Relaxed structures from a DFT study of these cases:
- a regular As-As bond with added F near the interface of Al2O3 on As-terminated In0.5Ga0.5As(001)
- a regular As-As bond near the interface of Al2O3 on As-terminated In0.5Ga0.5As(001)

They can include metastable forms and reference structures, such as a clean host or a free molecule. Learned potentials proposed many of the starting structures, and made any amorphous part.

A periodic cell (Al58As56FGa24H4In24O81, net moment 1 μB), relaxed in r2SCAN:
248
Lattice="11.849 0 0 0 11.7451 0 -0.5169 -0.4714 31.2563" pbc="T T T"
As 4.056 4.717 0.131
As 0.971 0.645 0.243
As 8.181 7.648 0.274
As 8.435 1.803 0.385
As 10.653 4.707 0.391
H 5.257 5.612 0.384
As 0.656 6.395 0.473
As 3.539 9.285 0.601
As 9.711 9.567 0.649
In 5.978 2.701 1.291
In 5.874 8.663 1.518
In 11.802 2.642 1.576
Ga 2.747 11.404 1.581
Ga 8.744 11.589 1.803
Ga 2.641 5.675 1.859
Ga 9.05 5.814 1.865
In 11.799 8.513 1.858
As 4.271 1.243 2.862
As 7.42 4.236 2.993
As 4.243 7.131 3.149
As 10.223 1.257 3.239
As 7.344 10.081 3.217
As 1.469 4.043 3.259
As 1.483 10.053 3.294
As 10.22 7.194 3.481
Ga 2.95 2.588 4.505
Ga 8.755 2.749 4.543
In 5.802 5.593 4.556
In 5.721 11.609 4.575
Ga 2.89 8.563 4.653
Ga 8.75 8.661 4.726
In 11.724 11.505 4.746
In -0.054 5.571 4.761
As 4.282 4.013 6.005
As 1.551 1.245 6.115
As 7.393 1.271 6.059
As 10.082 4.164 6.14
As 7.38 7.099 6.074
As 4.176 10.118 6.132
As 1.543 7.113 6.172
As 10.115 10.069 6.224
Ga 2.868 5.441 7.38
In 5.899 8.712 7.482
In -0.094 2.72 7.552
In 5.841 2.677 7.61
Ga 8.752 5.689 7.573
In -0.111 8.56 7.646
Ga 2.853 11.572 7.644
Ga 8.742 11.588 7.577
As 4.573 6.73 8.634
As 10.093 1.319 9.039
As 1.476 4.233 9.042
As 4.2 1.29 9.125
As 7.398 4.218 9.066
As 10.067 7.154 9.098
As 7.384 10.143 9.089
As 1.375 10.181 9.108
F 3.188 7.638 9.552
Ga 2.805 2.779 10.532
Ga 8.773 2.78 10.519
In 11.671 5.67 10.52
In 5.8 -0.155 10.597
In 11.628 -0.101 10.573
In 5.829 5.601 10.645
Ga 8.731 8.678 10.561
Ga 2.47 8.911 10.878
As 1.397 1.385 12.009
As 7.386 1.399 12.026
As 10.106 4.196 12.046
As 7.324 7.225 12.026
As 4.107 4.241 12.076
As 1.279 7.157 12.105
As 4.222 10.088 12.066
As 10.073 10.162 12.062
Ga 2.799 -0.122 13.355
Ga 8.678 5.696 13.414
Ga 8.76 -0.02 13.501
Ga 2.675 5.682 13.53
In -0.163 2.784 13.626
In 5.801 2.837 13.563
In 5.764 8.612 13.648
In 11.59 8.663 13.597
As 4.142 1.272 14.823
As 1.415 10.259 14.83
As 9.927 7.13 14.93
As 7.409 10.279 14.91
As 4.001 7.118 14.968
As 7.32 4.419 15.059
As 10.12 1.342 15.165
As 1.377 4.255 15.164
Ga 2.835 8.876 16.291
In 5.62 -0.193 16.394
Ga 2.776 2.54 16.437
Ga 8.755 8.789 16.357
Ga 8.691 2.936 16.487
In 11.517 5.789 16.519
In -0.098 -0.224 16.639
In 5.523 5.719 16.598
As 0.746 7.984 17.52
As 6.563 7.985 17.525
H 8.411 0.339 17.757
As 2.112 0.59 17.794
As 7.305 1.377 17.786
As 4.556 3.531 17.768
As 10.633 9.475 17.948
As 4.645 9.613 17.873
As 9.96 4.526 18.259
H 1.079 7.704 18.971
Al 2.991 3.981 19.441
O 9.595 -0.215 19.741
O 1.386 4.694 19.741
O 6.857 5.925 19.829
Al -0.185 3.776 19.867
Al 6.899 7.876 19.921
O -0.024 1.991 19.955
Al 8.61 5.74 19.992
Al 1.552 1.089 20.083
Al 7.442 1.777 20.219
O 6.924 9.653 20.182
O 4.518 0.386 20.31
O 8.751 7.518 20.405
Al 10.384 1.083 20.503
O 9.112 2.367 20.525
Al 8.321 10.701 20.521
O 2.728 2.521 20.613
O 3.798 5.199 20.552
Al 5.621 10.86 20.646
O 6.072 2.827 20.712
Al 4.473 1.995 20.773
Al 5.451 5.781 20.88
O 7.119 0.197 20.971
Al 2.107 5.878 21.031
O 5.431 7.551 21.082
O 1.115 -0.084 21.283
O 2.613 7.557 21.392
O 11.122 3.897 21.589
O 8.716 4.992 21.62
O 0.362 6.426 21.576
Al 9.824 8.28 21.668
O -0.328 8.929 21.833
O 9.108 9.907 21.888
Al 9.308 3.352 22.026
Al 4.119 8.353 22.009
O 4.717 10.07 22.018
O 10.477 0.78 22.279
O 6.209 5.163 22.404
Al 1.059 7.89 22.373
Al 0.623 10.438 22.373
O 4.381 2.702 22.492
Al 6.15 3.364 22.466
O 1.962 4.808 22.495
Al 0.156 5.034 22.619
O 7.767 2.58 22.652
Al 2.698 3.257 22.782
Al 7.892 5.934 22.94
O 9.271 7.197 22.993
O 1.912 9.431 23.023
Al 9.698 10.889 23.237
Al 11.389 1.885 23.335
O 1.218 2.469 23.302
Al 4.769 11.012 23.584
O 5.86 0.782 23.748
O 10.073 3.035 23.679
O 4.081 7.737 23.707
O 11.38 10.759 23.819
O 8.45 0.086 24.036
O 3.509 0.552 24.116
Al 7.426 1.534 24.053
O 1.211 7.322 24.064
O 7.067 7.121 24.194
O 6.093 3.168 24.309
O 11.404 5.211 24.299
O 8.274 4.885 24.405
O 6.115 10.056 24.372
Al 4.617 1.968 24.464
O 9.025 9.492 24.526
O 3.21 3.336 24.621
Al 8.775 7.769 24.618
Al 2.558 8.591 24.553
Al 5.378 7.2 24.771
O 3.741 9.996 24.837
Al 9.931 4.326 24.907
O -0.051 1.425 25.003
Al 7.688 10.503 24.98
Al 1.489 2.422 25.204
Al 6.663 4.605 25.154
O 5.118 5.495 25.283
Al 0.798 6.1 25.298
Al -0.161 -0.257 25.4
Al 2.991 -0.269 25.664
Al 3.583 4.652 25.817
O 7.819 1.661 25.877
O 2.462 5.941 25.906
O 1.33 10.773 25.928
O 9.519 7.01 25.958
Al 5.293 9.873 25.988
O 0.938 3.738 26.203
O 2.427 1.337 26.265
O 4.918 2.019 26.291
O 5.31 8.113 26.291
O 2.206 8.472 26.306
O 9.82 3.469 26.444
O 10.286 0.068 26.474
Al 9.475 1.682 26.616
O 7.075 10.275 26.606
O 6.807 4.074 26.795
Al 6.515 2.316 26.908
O 0.268 6.743 26.861
O 4.39 11.148 26.86
Al 10.568 7.574 27.222
O 11.118 9.274 27.243
Al 1.11 9.586 27.334
Al 3.438 2.072 27.533
O 3.422 3.891 27.451
Al 2.113 7.013 27.454
Al 1.085 3.701 27.947
Al 5.194 7.644 28.024
Al 10.59 10.839 27.982
O 3.805 6.575 28.204
Al 9.665 3.726 28.313
Al 7.652 10.05 28.276
O 9.324 1.959 28.371
Al 6.731 4.875 28.367
O 6.575 6.611 28.408
O 8.365 8.497 28.402
O 0.432 11.153 28.359
O 6.838 2.09 28.615
O 1.789 2.152 28.598
O 1.637 5.365 28.649
O 1.741 8.471 28.648
Al 4.718 11.254 28.631
O 11.331 4.135 28.654
O 4.692 9.189 28.743
O 9.02 11.132 28.705
O 8.444 4.942 28.767
O 10.328 6.788 28.817
O 4.39 1.366 28.872
Al 3.568 4.967 28.976
O 6.507 11.218 29.016
Al 8.424 6.88 29.091
O 5.34 4.182 29.171
O 2.947 11.045 29.167
Al 1.522 0.471 29.344
Al 7.99 0.819 29.281
Al -0.105 5.759 29.326
Al 3.051 9.281 29.559
Al 5.477 2.46 29.771
H 9.547 9.379 30.471

A periodic cell (Al58As56FGa24H4In24O81, charge -1), relaxed in r2SCAN:
248
Lattice="11.849 0 0 0 11.7451 0 -0.5169 -0.4714 31.2563" pbc="T T T"
As 0.916 0.739 0.202
As 7.949 2.086 0.229
As 4.139 4.745 0.186
As 8.123 7.755 0.242
As 10.664 4.85 0.396
H 5.245 5.775 0.362
As 0.681 6.526 0.511
As 3.474 9.362 0.629
As 9.622 9.706 0.614
In 11.814 2.762 1.558
In 5.791 8.732 1.579
Ga 2.637 11.473 1.595
Ga 8.554 0.014 1.732
In 5.723 2.987 1.67
Ga 2.636 5.732 1.915
Ga 9.009 5.951 1.85
In 11.676 8.621 1.924
As 4.1 1.353 2.953
As 10.099 1.397 3.109
As 7.4 4.431 3.11
As 4.196 7.202 3.196
As 7.296 10.185 3.186
As 1.424 4.118 3.287
As 1.401 10.143 3.309
As 10.122 7.275 3.531
In 5.721 0.024 4.54
Ga 8.713 2.852 4.586
Ga 2.85 2.728 4.677
In 5.729 5.724 4.711
Ga 2.845 8.685 4.716
In 11.591 11.623 4.685
In 11.739 5.646 4.789
Ga 8.64 8.741 4.801
As 4.216 10.295 6.022
As 1.42 1.306 6.137
As 7.356 1.383 6.076
As 4.176 4.195 6.171
As 10.026 4.248 6.17
As 1.479 7.166 6.16
As 7.238 7.259 6.211
As 10.052 10.166 6.219
In 11.661 2.771 7.613
Ga 2.819 5.708 7.641
Ga 8.659 5.77 7.612
In -0.124 8.652 7.629
F 3.065 8.723 7.639
Ga 2.782 11.554 7.599
Ga 8.653 11.626 7.612
In 5.772 2.76 7.655
In 5.513 8.697 7.654
As 4.146 1.29 9.107
As 10.056 1.301 9.078
As 1.411 4.245 9.083
As 7.357 4.26 9.112
As 10.056 7.205 9.087
As 1.413 10.144 9.138
As 7.283 10.135 9.06
As 4.205 7.032 9.201
Ga 2.776 2.776 10.543
Ga 8.739 2.79 10.526
Ga 2.79 8.57 10.512
Ga 8.672 8.696 10.54
In 5.758 -0.155 10.605
In 11.646 -0.155 10.566
In 11.628 5.691 10.55
In 5.752 5.619 10.678
As 1.379 1.363 12.015
As 7.37 1.384 12.031
As 1.369 7.149 12.023
As 7.326 7.201 12.037
As 4.176 10.024 11.997
As 4.111 4.17 12.125
As 10.082 4.189 12.062
As 10.058 10.142 12.055
Ga 2.788 -0.186 13.308
Ga 8.676 5.696 13.423
Ga 8.756 -0.044 13.489
Ga 2.668 5.647 13.501
In -0.195 8.632 13.507
In -0.16 2.778 13.617
In 5.799 2.787 13.594
In 5.749 8.62 13.596
As 4.134 1.2 14.818
As 1.423 10.224 14.832
As 9.979 7.12 14.9
As 7.413 10.248 14.906
As 4.007 7.093 14.953
As 7.323 4.397 15.068
As 10.129 1.319 15.155
As 1.392 4.225 15.173
Ga 2.846 8.836 16.29
Ga 8.788 8.763 16.328
In 5.625 -0.242 16.387
Ga 2.782 2.49 16.427
Ga 8.701 2.905 16.465
In 11.536 5.769 16.503
In 5.525 5.696 16.587
In -0.091 11.491 16.626
As 0.755 7.959 17.533
As 6.582 7.954 17.521
H 8.423 0.307 17.744
As 2.116 0.559 17.809
As 7.317 1.345 17.768
As 4.561 3.484 17.781
As 4.666 9.576 17.896
As 10.64 9.447 17.95
As 9.979 4.502 18.253
H 1.08 7.672 18.987
Al 3 3.962 19.438
O 9.609 -0.236 19.749
O 1.401 4.676 19.749
O 6.88 5.895 19.831
Al -0.174 3.758 19.861
Al 6.921 7.847 19.908
O -0.003 1.972 19.972
Al 8.635 5.71 19.972
Al 1.572 1.067 20.091
Al 7.471 1.747 20.186
O 6.945 9.62 20.189
O 4.523 0.376 20.315
O 8.773 7.486 20.403
Al 10.405 1.058 20.503
O 9.137 2.339 20.527
Al 8.333 10.675 20.518
O 3.818 5.175 20.555
Al 5.622 10.831 20.602
Al 4.507 1.997 20.732
O 2.735 2.515 20.668
O 6.117 2.812 20.704
O 7.127 0.173 20.949
Al 5.475 5.753 20.877
Al 2.128 5.855 21.034
O 5.457 7.521 21.088
O 1.141 -0.102 21.298
O 2.635 7.532 21.4
O 11.146 3.877 21.591
O 8.743 4.965 21.606
O 0.385 6.404 21.594
Al 9.851 8.252 21.654
O -0.302 8.906 21.842
O 9.133 9.876 21.881
Al 9.339 3.332 22.02
Al 4.145 8.33 22.002
O 4.735 10.047 22.003
O 10.501 0.747 22.284
O 6.241 5.14 22.407
Al 1.085 7.866 22.383
Al 0.655 10.414 22.376
O 4.423 2.673 22.484
Al 6.186 3.337 22.458
O 1.988 4.776 22.494
Al 0.188 5.002 22.625
O 7.802 2.561 22.651
Al 2.714 3.203 22.714
Al 7.928 5.91 22.917
O 9.296 7.171 22.985
O 1.94 9.408 23.029
Al 9.74 10.857 23.219
Al 11.416 1.854 23.337
O 1.242 2.432 23.297
Al 4.799 10.987 23.567
O 5.894 0.754 23.744
O 10.106 3.009 23.679
O 4.107 7.726 23.707
O 11.413 10.733 23.824
O 8.474 0.028 24.009
Al 7.476 1.486 24.015
O 3.536 0.524 24.103
O 1.24 7.306 24.079
O 7.097 7.074 24.217
O 6.117 3.158 24.307
O 11.446 5.181 24.309
Al 4.637 1.952 24.425
O 8.316 4.864 24.381
O 6.14 10.013 24.358
O 9.063 9.444 24.528
O 3.227 3.304 24.601
Al 8.818 7.722 24.621
Al 2.589 8.574 24.557
Al 5.4 7.191 24.773
O 3.774 9.977 24.838
Al 9.962 4.307 24.903
O -0.022 1.403 25.011
Al 7.719 10.45 24.955
Al 6.683 4.63 25.102
Al 1.534 2.398 25.199
O 5.122 5.486 25.257
Al 0.825 6.087 25.31
Al -0.125 -0.282 25.402
Al 3.027 -0.29 25.661
O 7.901 1.669 25.805
Al 3.607 4.619 25.796
O 2.485 5.905 25.925
O 1.366 10.741 25.924
O 9.579 6.961 25.951
Al 5.324 9.854 25.981
O 0.984 3.695 26.224
O 2.464 1.308 26.272
O 4.942 1.979 26.252
O 5.334 8.095 26.303
O 2.248 8.44 26.314
O 9.863 3.46 26.447
O 10.319 0.04 26.477
Al 9.53 1.67 26.601
O 7.113 10.256 26.589
O 6.825 4.094 26.747
Al 6.557 2.33 26.762
O 0.305 6.717 26.883
O 4.423 11.12 26.866
Al 10.595 7.545 27.239
O 11.152 9.248 27.254
Al 1.148 9.556 27.335
O 3.511 3.86 27.44
Al 3.502 2.04 27.532
Al 2.146 6.979 27.472
Al 1.11 3.667 27.965
Al 5.211 7.62 28.038
Al 10.629 10.818 27.987
O 3.841 6.527 28.233
Al 9.699 3.707 28.308
Al 6.764 4.852 28.341
O 8.424 8.46 28.346
Al 7.697 10.013 28.254
O 9.385 1.932 28.37
O 6.903 2.014 28.421
O 6.596 6.587 28.41
O 0.472 11.131 28.355
O 1.856 2.137 28.603
Al 4.754 11.218 28.636
O 11.362 4.101 28.678
O 1.683 5.304 28.686
O 1.777 8.446 28.653
O 9.052 11.113 28.712
O 8.471 4.915 28.753
O 10.355 6.753 28.83
O 4.705 9.16 28.765
O 4.459 1.34 28.891
Al 3.624 4.896 28.969
O 6.548 11.164 29.005
Al 8.453 6.864 29.098
Al 8.003 0.804 29.211
O 5.431 4.097 29.198
O 2.976 11.039 29.164
Al 1.553 0.462 29.34
Al -0.088 5.722 29.377
Al 3.063 9.277 29.58
Al 5.675 2.357 29.7
H 9.586 9.396 30.452

A periodic cell (Al58As56FGa24H4In24O81, charge +1), relaxed in r2SCAN:
248
Lattice="11.849 0 0 0 11.7451 0 -0.5169 -0.4714 31.2563" pbc="T T T"
As 0.917 0.738 0.206
As 7.916 2.071 0.228
As 4.123 4.72 0.193
As 8.1 7.734 0.246
As 10.626 4.837 0.388
H 5.227 5.747 0.391
As 0.648 6.501 0.467
As 3.459 9.352 0.629
As 9.575 9.7 0.624
In 11.791 2.76 1.535
In 5.786 8.717 1.534
Ga 2.634 11.469 1.581
Ga 8.48 0.002 1.71
In 5.701 2.957 1.657
Ga 2.6 5.725 1.874
Ga 8.989 5.943 1.851
In 11.675 8.609 1.85
As 4.092 1.312 2.987
As 10.04 1.394 3.057
As 7.361 4.424 3.102
As 4.164 7.192 3.163
As 7.234 10.171 3.201
As 1.394 4.131 3.273
As 1.373 10.133 3.277
As 10.121 7.298 3.5
Ga 8.674 2.839 4.54
Ga 2.824 2.728 4.624
Ga 2.789 8.641 4.643
In 11.507 11.599 4.586
In 5.634 11.671 4.609
In 5.689 5.724 4.68
In 11.7 5.655 4.757
Ga 8.63 8.749 4.757
As 1.309 1.323 6.014
As 7.335 1.337 6.052
As 9.988 4.246 6.132
As 1.444 7.193 6.146
As 4.101 10.166 6.117
As 4.134 4.19 6.16
As 7.252 7.241 6.162
As 10.029 10.171 6.196
Ga 2.596 11.577 7.455
Ga 8.692 -0.077 7.597
In 5.862 2.829 7.585
In 11.63 2.795 7.563
Ga 2.777 5.721 7.583
Ga 8.658 5.769 7.585
In 5.676 8.715 7.646
In 11.679 8.668 7.612
As 3.816 1.595 8.766
As 1.326 4.333 9.03
As 10.078 1.323 9.067
As 7.351 4.306 9.123
As 4.133 7.157 9.066
As 10.052 7.199 9.07
As 1.429 10.139 9.099
As 7.382 10.132 9.063
F 4.487 0.354 9.964
Ga 8.764 2.816 10.513
Ga 2.651 2.924 10.534
Ga 2.799 8.604 10.537
In 11.66 -0.147 10.556
In 5.706 5.742 10.596
In 11.596 5.734 10.574
Ga 8.732 8.669 10.558
In 6.165 11.223 11.05
As 1.415 1.358 11.981
As 4.126 4.227 12.047
As 1.382 7.168 12.009
As 7.327 7.207 12.027
As 7.467 1.442 12.11
As 10.096 4.187 12.068
As 4.198 9.918 12.119
As 10.092 10.149 12.055
Ga 2.832 -0.172 13.319
Ga 8.674 5.686 13.424
Ga 2.68 5.652 13.49
In -0.172 8.64 13.524
Ga 8.841 -0.026 13.559
In -0.136 2.76 13.614
In 5.783 2.833 13.587
In 5.785 8.523 13.725
As 4.154 1.225 14.809
As 1.44 10.242 14.819
As 9.985 7.125 14.88
As 7.441 10.253 14.909
As 3.998 7.037 14.999
As 1.401 4.23 15.147
As 7.325 4.406 15.07
As 10.177 1.333 15.197
Ga 2.859 8.843 16.276
Ga 8.804 8.76 16.337
In 5.65 -0.22 16.392
Ga 2.787 2.501 16.425
Ga 8.71 2.922 16.491
In 11.537 5.768 16.492
In 5.535 5.673 16.641
In -0.058 11.484 16.655
As 0.773 7.953 17.505
As 6.594 7.954 17.509
H 8.443 0.316 17.745
As 2.153 0.556 17.799
As 7.333 1.35 17.78
As 4.57 3.465 17.777
As 10.661 9.439 17.949
As 4.671 9.579 17.858
As 9.987 4.502 18.24
H 1.112 7.666 18.954
Al 3.008 3.951 19.441
O 9.62 -0.248 19.73
O 1.407 4.666 19.737
O 6.876 5.896 19.816
O 0.004 1.959 19.949
Al -0.163 3.745 19.857
Al 6.921 7.849 19.908
Al 8.63 5.711 19.967
Al 1.579 1.058 20.084
Al 7.473 1.75 20.213
O 6.945 9.626 20.172
O 4.542 0.36 20.301
O 8.774 7.485 20.39
Al 10.412 1.048 20.493
O 9.146 2.336 20.511
O 3.822 5.169 20.546
Al 8.345 10.67 20.51
O 2.745 2.497 20.642
Al 5.645 10.834 20.637
O 6.101 2.804 20.699
Al 4.503 1.972 20.75
Al 5.474 5.754 20.872
O 7.146 0.169 20.964
Al 2.13 5.847 21.03
O 5.456 7.523 21.078
O 1.147 -0.117 21.28
O 2.636 7.523 21.397
O 11.149 3.869 21.579
O 8.742 4.96 21.593
O 0.387 6.394 21.586
Al 9.855 8.243 21.65
O -0.299 8.896 21.836
O 9.136 9.867 21.871
Al 9.342 3.326 22.008
Al 4.143 8.324 22.003
O 4.74 10.041 22.008
O 10.505 0.739 22.27
O 6.241 5.136 22.398
Al 1.084 7.854 22.384
Al 0.659 10.404 22.367
O 4.414 2.661 22.487
Al 6.179 3.336 22.454
O 1.988 4.766 22.487
O 7.796 2.55 22.625
Al 0.187 4.994 22.62
Al 2.714 3.202 22.742
Al 7.928 5.903 22.912
O 9.295 7.162 22.977
O 1.941 9.396 23.027
Al 9.741 10.844 23.214
Al 11.412 1.842 23.333
O 1.24 2.421 23.301
Al 4.796 10.977 23.573
O 5.894 0.746 23.733
O 10.101 3 23.665
O 4.107 7.718 23.707
O 11.417 10.73 23.814
O 8.476 0.021 23.999
Al 7.478 1.478 23.999
O 3.536 0.514 24.106
O 1.237 7.291 24.083
O 7.097 7.066 24.213
O 6.12 3.151 24.301
O 11.446 5.169 24.306
Al 4.639 1.939 24.421
O 8.314 4.854 24.372
O 6.139 10.006 24.361
O 9.064 9.439 24.521
O 3.226 3.298 24.605
Al 8.816 7.717 24.612
Al 2.587 8.563 24.555
Al 5.402 7.186 24.772
O 3.771 9.966 24.841
Al 9.959 4.296 24.891
O -0.038 1.401 25.015
Al 7.72 10.448 24.952
Al 6.683 4.625 25.097
Al 1.523 2.389 25.202
O 5.123 5.481 25.254
Al 0.825 6.068 25.315
Al -0.13 -0.291 25.395
Al 3.021 -0.3 25.661
O 7.904 1.661 25.793
Al 3.611 4.613 25.794
O 2.487 5.899 25.93
O 9.576 6.957 25.945
O 1.358 10.736 25.929
Al 5.323 9.847 25.981
O 4.943 1.963 26.247
O 0.982 3.692 26.226
O 2.457 1.3 26.271
O 5.335 8.088 26.306
O 2.24 8.432 26.313
O 9.863 3.452 26.437
O 10.315 0.025 26.474
Al 9.534 1.659 26.586
O 7.112 10.258 26.588
Al 6.56 2.321 26.746
O 6.821 4.085 26.743
O 0.304 6.69 26.905
O 4.415 11.107 26.871
Al 10.594 7.539 27.226
O 11.15 9.237 27.253
Al 1.142 9.546 27.333
O 3.52 3.849 27.436
Al 3.504 2.03 27.519
Al 2.159 6.976 27.463
Al 1.104 3.65 27.966
Al 5.216 7.613 28.038
Al 10.625 10.809 27.982
O 3.843 6.521 28.24
Al 9.694 3.701 28.287
Al 6.758 4.834 28.338
Al 7.688 10.014 28.252
O 9.381 1.924 28.36
O 6.9 2.015 28.413
O 6.595 6.57 28.413
O 8.397 8.459 28.366
O 0.465 11.117 28.367
O 1.852 2.125 28.604
Al 4.751 11.211 28.636
O 11.354 4.101 28.672
O 1.693 5.282 28.689
O 1.776 8.433 28.654
O 9.051 11.107 28.717
O 8.466 4.902 28.752
O 10.338 6.753 28.819
O 4.708 9.15 28.777
O 4.45 1.33 28.887
Al 3.622 4.883 28.958
O 6.546 11.17 29.007
Al 8.438 6.849 29.074
Al 8.003 0.802 29.19
O 5.423 4.089 29.211
O 2.975 11.029 29.178
Al 1.553 0.452 29.331
Al -0.077 5.737 29.308
Al 3.062 9.266 29.573
Al 5.668 2.344 29.68
H 9.474 9.431 30.45

A periodic cell (Al58As56FGa24H4In24O81, charge +1), relaxed in r2SCAN:
248
Lattice="11.849 0 0 0 11.7451 0 -0.5169 -0.4714 31.2563" pbc="T T T"
As 0.932 0.698 0.214
As 7.962 2.059 0.241
As 4.145 4.698 0.197
As 8.129 7.729 0.248
As 10.646 4.808 0.393
H 5.252 5.722 0.4
As 0.672 6.469 0.485
As 3.478 9.319 0.626
As 9.624 9.682 0.628
In 11.806 2.722 1.537
In 5.808 8.702 1.541
Ga 2.655 11.431 1.59
Ga 8.542 -0.013 1.723
In 5.73 2.926 1.657
Ga 9.008 5.922 1.845
Ga 2.628 5.689 1.892
In 11.718 8.586 1.867
As 4.119 1.275 2.978
As 10.094 1.365 3.103
As 7.388 4.399 3.102
As 4.189 7.175 3.171
As 7.277 10.155 3.191
As 1.425 4.07 3.271
As 1.413 10.102 3.307
As 10.152 7.266 3.493
Ga 2.848 2.664 4.636
Ga 8.694 2.815 4.551
In 5.686 11.661 4.6
In 11.712 5.589 4.726
In 5.707 5.693 4.673
Ga 2.832 8.613 4.688
Ga 8.684 8.747 4.738
In 11.595 11.591 4.651
As 1.438 1.248 6.12
As 7.34 1.345 6.064
As 4.174 4.135 6.126
As 10.032 4.195 6.142
As 1.436 7.112 6.133
As 7.331 7.187 6.118
As 4.197 10.147 6.129
As 10.057 10.159 6.206
Ga 8.688 -0.093 7.581
In 5.749 2.713 7.622
In 11.674 2.729 7.565
Ga 2.742 5.544 7.551
Ga 8.723 5.756 7.568
In 11.703 8.638 7.607
In 5.869 8.706 7.621
Ga 2.772 11.537 7.623
F 3.053 8.434 7.89
As 7.343 4.269 9.026
As 3.97 7.266 8.969
As 4.135 1.276 9.101
As 10.048 1.334 9.063
As 1.366 4.211 9.076
As 10.053 7.206 9.079
As 7.371 10.21 9.116
As 1.376 10.139 9.155
Ga 2.754 2.765 10.508
Ga 8.722 2.812 10.532
In 11.614 5.698 10.539
Ga 8.737 8.734 10.548
In 5.741 -0.139 10.617
In 11.627 -0.105 10.578
Ga 2.699 8.644 10.709
In 5.932 5.568 10.765
As 1.368 1.401 12.016
As 7.346 1.418 12.021
As 4.06 4.275 12.023
As 7.326 7.308 12.046
As 4.174 10.076 12.048
As 10.057 4.22 12.051
As 1.296 7.154 12.069
As 10.064 10.188 12.074
Ga 2.769 -0.128 13.334
Ga 8.662 5.718 13.436
Ga 8.739 0.005 13.503
Ga 2.637 5.697 13.531
In -0.189 2.809 13.623
In 5.79 2.869 13.561
In 11.622 8.682 13.559
In 5.728 8.673 13.662
As 4.114 1.293 14.791
As 1.412 10.268 14.835
As 9.939 7.166 14.909
As 7.398 10.307 14.918
As 3.99 7.125 14.957
As 7.303 4.441 15.067
As 10.108 1.357 15.159
As 1.362 4.265 15.16
Ga 8.753 8.808 16.348
Ga 2.834 8.881 16.289
In 5.604 -0.156 16.39
Ga 2.766 2.556 16.427
Ga 8.686 2.946 16.489
In 11.508 5.808 16.513
In -0.105 -0.213 16.635
In 5.503 5.739 16.603
As 0.744 7.994 17.516
As 6.562 7.996 17.518
H 8.407 0.34 17.739
As 4.56 3.532 17.749
As 2.118 0.599 17.776
As 7.306 1.385 17.788
As 10.628 9.485 17.944
As 4.648 9.627 17.862
As 9.979 4.514 18.248
H 1.068 7.709 18.968
Al 3.012 3.967 19.442
O 9.61 -0.222 19.733
O 1.408 4.681 19.745
O 6.874 5.914 19.816
Al -0.162 3.763 19.864
Al 6.917 7.864 19.913
O 0.003 1.977 19.956
Al 8.627 5.725 19.974
Al 1.579 1.076 20.077
Al 7.467 1.767 20.223
O 6.943 9.64 20.179
O 4.536 0.367 20.307
O 8.773 7.5 20.394
Al 10.409 1.068 20.498
O 9.142 2.355 20.518
Al 8.342 10.686 20.515
O 2.753 2.505 20.618
O 3.823 5.179 20.556
Al 5.643 10.846 20.645
O 6.087 2.813 20.71
Al 4.494 1.973 20.777
Al 5.474 5.766 20.876
O 7.142 0.184 20.97
Al 2.132 5.857 21.039
O 5.456 7.535 21.083
O 1.152 -0.105 21.273
O 2.638 7.534 21.401
O 11.148 3.886 21.587
O 8.739 4.974 21.6
O 0.388 6.407 21.594
Al 9.856 8.256 21.653
O -0.296 8.91 21.835
O 9.139 9.881 21.872
Al 9.342 3.342 22.016
Al 4.143 8.336 22.011
O 4.743 10.052 22.018
O 10.508 0.756 22.275
O 6.239 5.148 22.403
Al 1.087 7.869 22.386
Al 0.666 10.418 22.364
O 4.404 2.672 22.501
Al 6.176 3.349 22.463
O 1.988 4.781 22.5
O 7.794 2.564 22.631
Al 0.186 5.009 22.629
Al 2.717 3.227 22.784
Al 7.927 5.916 22.921
O 9.3 7.173 22.981
O 1.948 9.41 23.027
Al 9.746 10.856 23.216
Al 11.414 1.855 23.343
O 1.244 2.432 23.316
Al 4.802 10.986 23.583
O 5.897 0.758 23.734
O 10.103 3.014 23.674
O 4.11 7.725 23.712
O 11.423 10.741 23.811
O 8.482 0.032 24.002
Al 7.482 1.488 24.004
O 3.542 0.522 24.118
O 1.238 7.31 24.086
O 7.102 7.081 24.216
O 6.119 3.16 24.308
O -0.398 5.18 24.317
Al 4.645 1.944 24.436
O 8.315 4.865 24.381
O 6.147 10.021 24.369
O 9.073 9.449 24.523
O 3.231 3.306 24.624
Al 8.824 7.727 24.618
Al 2.592 8.575 24.559
Al 5.406 7.193 24.776
O 3.779 9.972 24.848
Al 9.962 4.309 24.903
O -0.037 1.404 25.022
Al 7.73 10.457 24.959
Al 6.687 4.628 25.111
Al 1.523 2.387 25.221
O 5.129 5.488 25.265
Al 0.826 6.092 25.319
Al -0.125 -0.29 25.397
Al 3.029 -0.297 25.671
O 7.908 1.666 25.799
Al 3.617 4.622 25.812
O 2.485 5.9 25.934
O 9.586 6.964 25.949
O 1.365 10.736 25.927
Al 5.334 9.852 25.989
O 0.984 3.683 26.246
O 2.465 1.3 26.286
O 4.953 1.965 26.259
O 5.343 8.093 26.31
O 2.25 8.434 26.318
O 9.866 3.458 26.445
O 10.32 0.025 26.477
Al 9.543 1.663 26.589
O 7.125 10.257 26.595
Al 6.568 2.321 26.764
O 6.827 4.085 26.754
O 0.31 6.702 26.91
O 4.425 11.11 26.879
Al 10.596 7.545 27.239
O 11.159 9.242 27.259
Al 1.151 9.548 27.336
O 3.528 3.85 27.448
Al 3.513 2.03 27.535
Al 2.162 6.978 27.471
Al 1.113 3.647 27.982
Al 5.224 7.613 28.041
Al 10.637 10.813 27.987
O 3.852 6.52 28.241
Al 9.704 3.7 28.298
Al 6.769 4.839 28.347
Al 7.705 10.01 28.258
O 9.393 1.922 28.363
O 6.913 2.014 28.429
O 6.606 6.575 28.419
O 8.423 8.455 28.362
O 0.48 11.122 28.365
O 1.866 2.124 28.623
Al 4.765 11.21 28.644
O 11.364 4.098 28.684
O 1.7 5.285 28.698
O 1.785 8.436 28.658
O 9.065 11.103 28.725
O 8.477 4.904 28.758
O 10.354 6.751 28.831
O 4.719 9.151 28.779
O 4.466 1.331 28.899
Al 3.631 4.886 28.97
O 6.561 11.164 29.013
Al 8.454 6.849 29.085
Al 8.017 0.797 29.201
O 5.438 4.091 29.218
O 2.99 11.028 29.188
Al 1.565 0.447 29.343
Al -0.067 5.732 29.328
Al 3.074 9.264 29.578
Al 5.681 2.347 29.697
H 9.532 9.407 30.455
